Relaxed structures from a DFT study of ZrCp(NMe2)3 adsorbed on bare cubic TaN(100), distorted

They can include metastable forms and reference structures, such as a clean host or a free molecule. Learned potentials proposed many of the starting structures, and made any amorphous part.

A slab (C11H23N51Ta48Zr), relaxed in r2SCAN+rVV10 with the first 32 atoms held:
134
Lattice="12.4087 0 0 0 12.4087 0 0 0 29" pbc="T T F"
N 0 0 5
N 3.102 0 5
N 6.204 0 5
N 9.306 0 5
Ta 1.551 1.551 5
Ta 4.653 1.551 5
Ta 7.755 1.551 5
Ta 10.858 1.551 5
N 0 3.102 5
N 3.102 3.102 5
N 6.204 3.102 5
N 9.306 3.102 5
Ta 1.551 4.653 5
Ta 4.653 4.653 5
Ta 7.755 4.653 5
Ta 10.858 4.653 5
N 0 6.204 5
N 3.102 6.204 5
N 6.204 6.204 5
N 9.306 6.204 5
Ta 1.551 7.755 5
Ta 4.653 7.755 5
Ta 7.755 7.755 5
Ta 10.858 7.755 5
N 0 9.306 5
N 3.102 9.306 5
N 6.204 9.306 5
N 9.306 9.306 5
Ta 1.551 10.858 5
Ta 4.653 10.858 5
Ta 7.755 10.858 5
Ta 10.858 10.858 5
N 4.601 1.361 7.09
N 10.82 1.403 7.137
N 7.815 1.654 7.125
N 1.615 1.759 7.092
Ta 3.337 3.103 7.149
Ta 9.424 3.161 7.116
N 1.591 4.482 7.093
N 4.623 4.822 7.127
N 10.881 4.84 7.136
Ta 9.156 6.152 7.111
N 4.609 7.547 7.097
N 10.796 7.644 7.13
N 1.609 7.943 7.095
N 7.787 7.905 7.118
Ta 9.406 9.421 7.123
N 1.59 10.684 7.1
N 7.671 10.688 7.134
N 4.609 11.029 7.102
N 10.958 11.026 7.132
Ta 9.225 12.3 7.122
Ta 0.172 0.027 7.19
Ta 2.886 0.007 7.161
Ta 6.062 3.102 7.228
Ta 12.331 3.11 7.223
N 7.722 4.484 7.171
Ta 0.147 6.229 7.193
Ta 2.909 6.211 7.173
Ta 3.33 9.292 7.169
Ta 6.024 9.271 7.2
Ta 12.342 9.306 7.239
Ta 6.278 12.398 7.238
Ta 6.261 6.175 7.29
Ta 4.794 1.445 9.212
Ta 7.65 1.401 9.228
Ta 1.421 1.63 9.212
Ta 10.993 1.663 9.232
Ta 10.993 4.526 9.234
Ta 1.414 4.579 9.208
Ta 7.642 7.656 9.218
Ta 1.404 7.848 9.216
Ta 10.974 7.89 9.229
Ta 1.423 10.786 9.225
Ta 10.968 10.756 9.234
Ta 4.79 10.967 9.227
Ta 7.644 10.972 9.239
N 3.125 3.093 9.278
N 9.323 3.103 9.331
N 3.039 6.205 9.346
N 9.314 6.221 9.288
N 3.116 9.319 9.324
N 3.067 0.005 9.361
Ta 4.761 4.717 9.389
Ta 7.642 4.777 9.435
Ta 4.75 7.679 9.386
N 9.293 9.303 9.355
N 9.331 12.406 9.368
N 12.38 0.007 9.55
N 6.279 3.055 9.509
N 12.359 6.218 9.534
N 6.25 9.324 9.478
N 0.021 3.097 9.941
N 0.011 9.322 9.931
N 6.214 12.404 9.97
N 6.301 6.352 10.203
H 4.083 2.242 11.523
H 2.306 3.816 11.512
N 4.352 4.344 11.635
H 2.551 7.363 11.584
N 7.925 4.868 11.714
H 2.613 5.557 11.744
H 9.946 5.553 11.653
N 4.613 7.868 11.68
H 8.748 6.829 11.835
H 4.965 9.971 11.75
H 7.646 2.768 11.865
H 2.878 9.06 11.921
H 5.734 2.758 11.952
H 9.318 3.293 11.98
C 2.947 4.56 12.011
H 6.404 8.975 11.981
C 4.681 2.987 12.086
C 8.982 5.799 12.127
C 3.222 8.039 12.123
Zr 5.822 5.865 12.2
C 5.337 9.031 12.203
C 8.291 3.555 12.264
H 4.41 2.851 13.138
H 2.8 4.411 13.084
H 9.146 5.782 13.208
H 3.085 7.844 13.193
H 5.203 9.145 13.284
H 8.227 3.525 13.357
C 6.56 6.856 14.433
H 7.208 7.718 14.378
H 7.98 5.151 14.546
C 6.965 5.505 14.517
C 5.146 6.871 14.521
H 4.525 7.75 14.548
C 5.819 4.696 14.623
C 4.691 5.547 14.634
H 5.817 3.621 14.713
H 3.661 5.246 14.743

A slab (C11H23N51Ta48Zr), relaxed in rev-vdW-DF2 with the first 32 atoms held:
134
Lattice="12.4534 0 0 0 12.4534 0 0 0 29.1044" pbc="T T F"
N 0 0 5.018
N 3.113 0 5.018
N 6.226 0 5.018
N 9.339 0 5.018
Ta 1.557 1.557 5.018
Ta 4.67 1.557 5.018
Ta 7.783 1.557 5.018
Ta 10.897 1.557 5.018
N 0 3.113 5.018
N 3.113 3.113 5.018
N 6.226 3.113 5.018
N 9.339 3.113 5.018
Ta 1.557 4.67 5.018
Ta 4.67 4.67 5.018
Ta 7.783 4.67 5.018
Ta 10.897 4.67 5.018
N 0 6.226 5.018
N 3.113 6.226 5.018
N 6.226 6.226 5.018
N 9.339 6.226 5.018
Ta 1.557 7.783 5.018
Ta 4.67 7.783 5.018
Ta 7.783 7.783 5.018
Ta 10.897 7.783 5.018
N 0 9.339 5.018
N 3.113 9.339 5.018
N 6.226 9.339 5.018
N 9.339 9.339 5.018
Ta 1.557 10.897 5.018
Ta 4.67 10.897 5.018
Ta 7.783 10.897 5.018
Ta 10.897 10.897 5.018
N 4.641 1.381 7.126
N 1.584 1.742 7.143
N 1.579 4.487 7.132
N 10.885 4.839 7.146
N 4.637 7.608 7.133
N 1.588 7.963 7.139
N 1.579 10.717 7.148
N 4.641 11.064 7.136
Ta 0.125 0.006 7.239
Ta 2.934 0.001 7.179
N 10.883 1.398 7.16
N 7.795 1.715 7.156
Ta 3.316 3.118 7.173
Ta 9.467 3.124 7.166
Ta 12.348 3.111 7.249
N 7.776 4.509 7.185
N 4.643 4.836 7.154
Ta 0.123 6.231 7.231
Ta 2.958 6.225 7.205
Ta 9.169 6.206 7.157
N 10.868 7.615 7.157
N 7.801 7.945 7.152
Ta 3.313 9.332 7.191
Ta 6.08 9.316 7.229
Ta 12.353 9.338 7.245
Ta 9.487 9.357 7.159
N 7.786 10.723 7.159
N 10.905 11.064 7.158
Ta 6.323 12.448 7.242
Ta 9.21 12.443 7.157
Ta 6.098 3.14 7.259
Ta 6.284 6.211 7.29
Ta 4.772 1.471 9.243
Ta 10.997 4.59 9.249
Ta 1.451 4.684 9.236
Ta 1.44 7.788 9.249
Ta 7.691 1.436 9.269
Ta 1.46 1.523 9.259
Ta 10.992 1.599 9.265
N 3.131 3.101 9.314
N 9.356 6.242 9.35
Ta 7.68 7.698 9.268
Ta 10.987 7.868 9.257
Ta 10.987 10.848 9.265
Ta 1.463 10.909 9.265
Ta 4.779 10.99 9.257
Ta 7.691 11.001 9.27
N 9.346 3.113 9.38
Ta 4.748 4.725 9.434
N 3.05 6.235 9.442
Ta 4.759 7.721 9.432
N 9.34 9.343 9.394
N 3.129 9.352 9.358
N 9.355 12.45 9.439
N 6.272 3.071 9.543
Ta 7.68 4.78 9.458
N 6.269 9.365 9.507
N 3.079 12.45 9.461
N 12.401 6.231 9.643
N 0.046 3.1 9.728
N 12.422 12.451 9.694
N 0.035 9.351 9.758
N 6.23 0.001 9.909
N 6.318 6.354 10.209
H 2.281 3.91 11.537
H 4.038 2.245 11.559
N 4.36 4.349 11.689
H 10 5.461 11.718
H 2.603 7.441 11.702
N 4.686 7.92 11.734
N 7.944 4.853 11.754
H 5.097 10.022 11.799
H 7.591 2.751 11.894
H 2.662 5.629 11.895
H 8.837 6.793 11.881
H 5.719 2.724 11.972
H 9.293 3.224 11.994
H 6.524 8.98 12
H 2.968 9.155 11.959
C 4.666 2.976 12.124
C 2.963 4.596 12.088
C 9.032 5.75 12.181
Zr 5.847 5.876 12.236
C 3.303 8.13 12.201
C 5.455 9.066 12.246
C 8.271 3.519 12.293
H 4.407 2.833 13.187
H 2.812 4.373 13.157
H 9.185 5.726 13.272
H 3.188 7.987 13.29
H 5.347 9.181 13.338
H 8.22 3.481 13.395
H 7.33 7.672 14.419
C 6.637 6.834 14.471
H 7.987 5.061 14.592
C 6.982 5.462 14.556
C 5.222 6.913 14.561
H 4.638 7.825 14.598
C 5.796 4.703 14.663
C 4.705 5.606 14.673
H 5.746 3.621 14.757
H 3.654 5.352 14.781

A slab (C11H23N51Ta48Zr), relaxed in vdW-DF2 with the first 32 atoms held:
134
Lattice="12.7711 0 0 0 12.7711 0 0 0 29.8468" pbc="T T F"
N 0 0 5.146
N 3.193 0 5.146
N 6.385 0 5.146
N 9.578 0 5.146
Ta 1.596 1.596 5.146
Ta 4.789 1.596 5.146
Ta 7.981 1.596 5.146
Ta 11.175 1.596 5.146
N 0 3.193 5.146
N 3.193 3.193 5.146
N 6.385 3.193 5.146
N 9.578 3.193 5.146
Ta 1.596 4.789 5.146
Ta 4.789 4.789 5.146
Ta 7.981 4.789 5.146
Ta 11.175 4.789 5.146
N 0 6.385 5.146
N 3.193 6.385 5.146
N 6.385 6.385 5.146
N 9.578 6.385 5.146
Ta 1.596 7.981 5.146
Ta 4.789 7.981 5.146
Ta 7.981 7.981 5.146
Ta 11.175 7.981 5.146
N 0 9.578 5.146
N 3.193 9.578 5.146
N 6.385 9.578 5.146
N 9.578 9.578 5.146
Ta 1.596 11.175 5.146
Ta 4.789 11.175 5.146
Ta 7.981 11.175 5.146
Ta 11.175 11.175 5.146
N 4.734 1.395 7.305
N 11.117 1.517 7.35
N 8.036 1.698 7.34
N 1.677 1.803 7.311
Ta 9.612 3.371 7.34
N 1.645 4.626 7.313
Ta 9.512 6.231 7.341
N 4.745 7.767 7.308
N 11.12 7.884 7.347
N 8.028 8.059 7.329
N 1.663 8.189 7.314
Ta 9.663 9.72 7.323
N 1.648 11.014 7.331
N 4.742 11.333 7.324
Ta 9.517 12.647 7.327
Ta 0.187 0.04 7.402
Ta 2.954 0.015 7.375
Ta 3.454 3.195 7.375
Ta 6.204 3.192 7.441
N 7.852 4.683 7.37
N 11.287 4.935 7.356
N 4.749 4.966 7.355
Ta 0.188 6.425 7.402
Ta 2.981 6.403 7.392
Ta 3.448 9.55 7.393
Ta 6.198 9.526 7.418
N 7.896 11.01 7.37
N 11.279 11.342 7.375
Ta 12.735 3.191 7.495
Ta 12.726 9.589 7.498
Ta 6.445 12.752 7.49
Ta 6.397 6.361 7.586
Ta 7.854 1.425 9.519
Ta 4.954 1.456 9.509
Ta 1.438 1.715 9.537
Ta 11.316 1.742 9.529
N 3.198 3.201 9.545
Ta 11.339 4.642 9.545
Ta 1.441 4.696 9.509
Ta 7.858 7.859 9.515
Ta 1.425 8.1 9.525
Ta 11.308 8.146 9.53
Ta 1.448 11.07 9.546
Ta 4.957 11.314 9.534
N 3.187 -0.001 9.584
N 9.576 0.002 9.604
N 9.608 3.2 9.592
N 3.146 6.404 9.604
N 9.564 6.417 9.556
N 3.192 9.587 9.578
N 9.598 9.583 9.591
Ta 11.317 11.046 9.558
Ta 7.856 11.32 9.555
Ta 4.905 4.87 9.723
Ta 4.902 7.9 9.737
N 6.451 9.602 9.746
N 12.739 0.017 9.79
N 6.46 3.14 9.782
Ta 7.859 4.918 9.771
N 12.722 6.405 9.783
N 0.022 3.192 10.296
N 0.013 9.588 10.292
N 6.399 12.77 10.319
N 6.523 6.558 10.593
H 4.162 2.423 12.002
H 2.426 4.08 11.994
H 10.248 5.557 12.049
N 4.516 4.535 12.058
N 8.172 4.978 12.104
H 2.735 7.673 12.103
N 4.83 8.133 12.096
H 2.796 5.807 12.162
H 9.121 6.901 12.232
H 5.269 10.24 12.189
H 7.759 2.885 12.309
H 9.471 3.29 12.348
H 3.105 9.376 12.346
H 5.838 2.873 12.368
H 6.679 9.192 12.36
C 4.802 3.145 12.534
C 3.1 4.812 12.46
C 9.303 5.864 12.521
Zr 6.049 6.067 12.624
C 3.433 8.358 12.583
C 5.623 9.288 12.616
C 8.476 3.624 12.665
H 2.974 4.708 13.542
H 4.573 3.048 13.6
H 9.463 5.83 13.602
H 3.343 8.222 13.667
H 5.53 9.38 13.703
H 8.456 3.621 13.76
C 6.818 7.044 14.925
H 7.471 7.903 14.873
H 8.236 5.328 15.036
C 7.223 5.683 15.016
C 5.396 7.069 15.044
H 4.782 7.951 15.084
C 6.066 4.877 15.151
C 4.937 5.738 15.18
H 6.057 3.802 15.251
H 3.909 5.439 15.31
